Relaxed surfaces of Pd8AsS (P-4)

Miller indices refer to the conventional cell with roughly a = 5.2 Å, c = 5.6 Å. A slab's termination, or an adsorbate's site, needn't be the most stable one. Unless it was free, the lattice is the bulk crystal's, which may come from another functional.

A (100) slab (4 As, 32 Pd and 4 S atoms), relaxed in RPBE:
40
Lattice="5.7425 0 0 0 10.5445 0 0 0 24.8245" pbc="T T F"
S 5.688 0.136 7.333
Pd 1.924 1.313 7.839
Pd 1.929 6.563 7.964
Pd 4.779 2.001 8.38
Pd 3.83 9.856 8.509
Pd 4.922 7.096 8.574
Pd 3.782 4.6 8.709
Pd 0.893 4.06 8.939
Pd 0.974 9.306 8.916
As 2.907 7.885 9.72
As 2.767 2.655 9.751
Pd 0.844 1.182 10.477
Pd 0.978 6.37 10.556
Pd 3.737 0.757 11.011
Pd 3.813 6.039 11.128
Pd 4.918 8.662 11.147
Pd 4.817 3.378 11.214
Pd 1.977 9.124 11.625
Pd 1.936 3.859 11.708
S 0.013 0.001 12.386
S 0.013 5.272 12.438
Pd 1.936 1.413 13.116
Pd 1.977 6.692 13.2
Pd 4.817 1.895 13.611
Pd 4.918 7.155 13.677
Pd 3.813 9.778 13.697
Pd 3.737 4.516 13.814
Pd 0.844 4.09 14.347
Pd 0.978 9.447 14.269
As 2.767 2.618 15.073
As 2.907 7.932 15.104
Pd 0.893 1.212 15.885
Pd 0.974 6.511 15.908
Pd 3.782 0.672 16.115
Pd 3.83 5.961 16.315
Pd 4.922 8.721 16.251
Pd 4.779 3.272 16.444
Pd 1.929 9.254 16.861
Pd 1.924 3.96 16.985
S 5.688 5.136 17.492

A (100) slab with H added as an adsorbate (4 As, 1 H, 32 Pd and 4 S atoms), relaxed in RPBE with the first 27 atoms held:
41
Lattice="5.7425 0 0 0 10.5445 0 0 0 24.8245" pbc="T T F"
S 5.688 0.136 6.083
Pd 1.924 1.313 6.589
Pd 1.929 6.563 6.714
Pd 4.779 2.001 7.13
Pd 4.922 7.096 7.324
Pd 3.83 9.856 7.259
Pd 3.782 4.6 7.459
Pd 0.893 4.06 7.689
Pd 0.974 9.306 7.666
As 2.767 2.655 8.501
As 2.907 7.885 8.47
Pd 0.844 1.182 9.227
Pd 0.978 6.37 9.306
Pd 3.737 0.757 9.761
Pd 3.813 6.039 9.878
Pd 4.918 8.662 9.897
Pd 4.817 3.378 9.964
Pd 1.977 9.124 10.375
Pd 1.936 3.859 10.458
S 0.013 0.001 11.136
S 0.013 5.272 11.188
Pd 1.936 1.413 11.866
Pd 1.977 6.692 11.95
Pd 4.817 1.895 12.361
Pd 4.918 7.155 12.427
Pd 3.813 9.778 12.447
Pd 3.737 4.516 12.564
Pd 0.962 9.403 13.028
Pd 0.856 4.113 13.099
As 2.769 2.628 13.822
As 2.932 7.92 13.831
Pd 0.911 1.209 14.611
Pd 0.961 6.574 14.659
Pd 3.857 0.732 14.9
Pd 3.845 5.977 15.061
Pd 4.91 8.744 15.127
Pd 4.808 3.319 15.165
Pd 2.007 9.247 15.62
Pd 1.952 3.988 15.732
H 3.725 9.796 16.013
S 5.722 5.162 16.237

A (001) slab (4 As, 32 Pd and 4 S atoms), relaxed in RPBE:
40
Lattice="7.4561 0 0 0 7.4561 0 0 0 25.765" pbc="T T F"
S 0 0 7.331
Pd 5.284 0.562 8.095
Pd 2.172 6.894 8.095
Pd 5.894 3.286 8.201
Pd 1.562 4.17 8.201
Pd 0.526 1.504 9.055
Pd 3.318 2.263 9.067
Pd 4.138 5.193 9.067
Pd 6.93 5.952 9.055
As 3.728 0 9.962
As 0 3.728 10.036
Pd 5.977 0.486 10.925
Pd 5.176 3.285 10.945
Pd 2.28 4.172 10.945
Pd 1.479 6.97 10.925
Pd 3.279 1.495 11.99
Pd 0.51 2.207 11.989
Pd 6.946 5.249 11.989
Pd 4.177 5.962 11.99
S 0 0 12.841
S 3.728 3.728 12.924
Pd 5.223 0.449 13.775
Pd 5.935 3.218 13.776
Pd 1.521 4.238 13.776
Pd 2.233 7.007 13.775
Pd 0.443 1.448 14.82
Pd 3.242 2.249 14.84
Pd 4.215 5.207 14.84
Pd 7.013 6.008 14.82
As 0 3.728 15.729
As 3.728 0 15.803
Pd 5.991 0.41 16.698
Pd 5.232 3.202 16.71
Pd 2.224 4.254 16.71
Pd 1.465 7.046 16.698
Pd 0.442 2.166 17.564
Pd 7.014 5.29 17.564
Pd 3.166 1.556 17.67
Pd 4.29 5.9 17.67
S 3.728 3.728 18.434

A (001) slab with H added as an adsorbate (4 As, 1 H, 32 Pd and 4 S atoms), relaxed in RPBE with the first 29 atoms held:
41
Lattice="7.4561 0 0 0 7.4561 0 0 0 25.765" pbc="T T F"
S 0 0 6.081
Pd 5.284 0.562 6.845
Pd 2.172 6.894 6.845
Pd 5.894 3.286 6.951
Pd 1.562 4.17 6.951
Pd 0.526 1.504 7.805
Pd 3.318 2.263 7.817
Pd 4.138 5.193 7.817
Pd 6.93 5.952 7.805
As 3.728 0 8.712
As 0 3.728 8.786
Pd 5.977 0.486 9.675
Pd 5.176 3.285 9.695
Pd 2.28 4.172 9.695
Pd 1.479 6.97 9.675
Pd 3.279 1.495 10.74
Pd 0.51 2.207 10.739
Pd 6.946 5.249 10.739
Pd 4.177 5.962 10.74
S 0 0 11.591
S 3.728 3.728 11.674
Pd 5.223 0.449 12.525
Pd 5.935 3.218 12.526
Pd 1.521 4.238 12.526
Pd 2.233 7.007 12.525
Pd 0.443 1.448 13.57
Pd 3.242 2.249 13.59
Pd 4.215 5.207 13.59
Pd 7.013 6.008 13.57
As 3.731 0.003 14.543
As 7.444 3.727 14.473
Pd 5.223 3.206 15.449
Pd 2.218 4.256 15.437
Pd 5.999 0.416 15.468
Pd 1.452 7.036 15.484
Pd 6.986 5.271 16.311
Pd 3.206 1.537 16.439
Pd 0.482 2.19 16.352
Pd 4.251 5.917 16.436
H 0.116 0.388 16.469
S 3.711 3.733 17.161

A (001) slab with H added as an adsorbate (4 As, 1 H, 32 Pd and 4 S atoms), relaxed in RPBE with the first 29 atoms held:
41
Lattice="7.4561 0 0 0 7.4561 0 0 0 25.765" pbc="T T F"
S 0 0 6.081
Pd 5.284 0.562 6.845
Pd 2.172 6.894 6.845
Pd 5.894 3.286 6.951
Pd 1.562 4.17 6.951
Pd 0.526 1.504 7.805
Pd 3.318 2.263 7.817
Pd 4.138 5.193 7.817
Pd 6.93 5.952 7.805
As 3.728 0 8.712
As 0 3.728 8.786
Pd 5.977 0.486 9.675
Pd 5.176 3.285 9.695
Pd 2.28 4.172 9.695
Pd 1.479 6.97 9.675
Pd 3.279 1.495 10.74
Pd 0.51 2.207 10.739
Pd 6.946 5.249 10.739
Pd 4.177 5.962 10.74
S 0 0 11.591
S 3.728 3.728 11.674
Pd 5.223 0.449 12.525
Pd 5.935 3.218 12.526
Pd 1.521 4.238 12.526
Pd 2.233 7.007 12.525
Pd 0.443 1.448 13.57
Pd 3.242 2.249 13.59
Pd 4.215 5.207 13.59
Pd 7.013 6.008 13.57
As 3.728 0 14.535
As 0 3.728 14.496
Pd 5.234 3.22 15.45
Pd 2.223 4.237 15.45
Pd 5.989 0.422 15.469
Pd 1.467 7.035 15.469
Pd 0.48 2.139 16.32
Pd 6.976 5.317 16.32
Pd 3.217 1.538 16.439
Pd 4.239 5.918 16.439
H 0 0 16.478
S 3.728 3.728 17.169

A (001) slab with H added as an adsorbate (4 As, 1 H, 32 Pd and 4 S atoms), relaxed in RPBE with the first 29 atoms held:
41
Lattice="7.4561 0 0 0 7.4561 0 0 0 25.765" pbc="T T F"
S 0 0 6.081
Pd 5.284 0.562 6.845
Pd 2.172 6.894 6.845
Pd 5.894 3.286 6.951
Pd 1.562 4.17 6.951
Pd 0.526 1.504 7.805
Pd 3.318 2.263 7.817
Pd 4.138 5.193 7.817
Pd 6.93 5.952 7.805
As 3.728 0 8.712
As 0 3.728 8.786
Pd 5.977 0.486 9.675
Pd 5.176 3.285 9.695
Pd 2.28 4.172 9.695
Pd 1.479 6.97 9.675
Pd 3.279 1.495 10.74
Pd 0.51 2.207 10.739
Pd 6.946 5.249 10.739
Pd 4.177 5.962 10.74
S 0 0 11.591
S 3.728 3.728 11.674
Pd 5.223 0.449 12.525
Pd 5.935 3.218 12.526
Pd 1.521 4.238 12.526
Pd 2.233 7.007 12.525
Pd 0.443 1.448 13.57
Pd 3.242 2.249 13.59
Pd 4.215 5.207 13.59
Pd 7.013 6.008 13.57
As 0.011 3.732 14.466
As 3.723 7.452 14.545
Pd 6.011 0.439 15.446
Pd 1.478 7.05 15.444
Pd 5.244 3.226 15.451
Pd 2.232 4.268 15.476
Pd 0.468 2.192 16.313
Pd 3.191 1.554 16.417
Pd 7.086 5.272 16.387
Pd 4.29 5.911 16.459
H 5.937 6.663 16.714
S 3.729 3.723 17.185
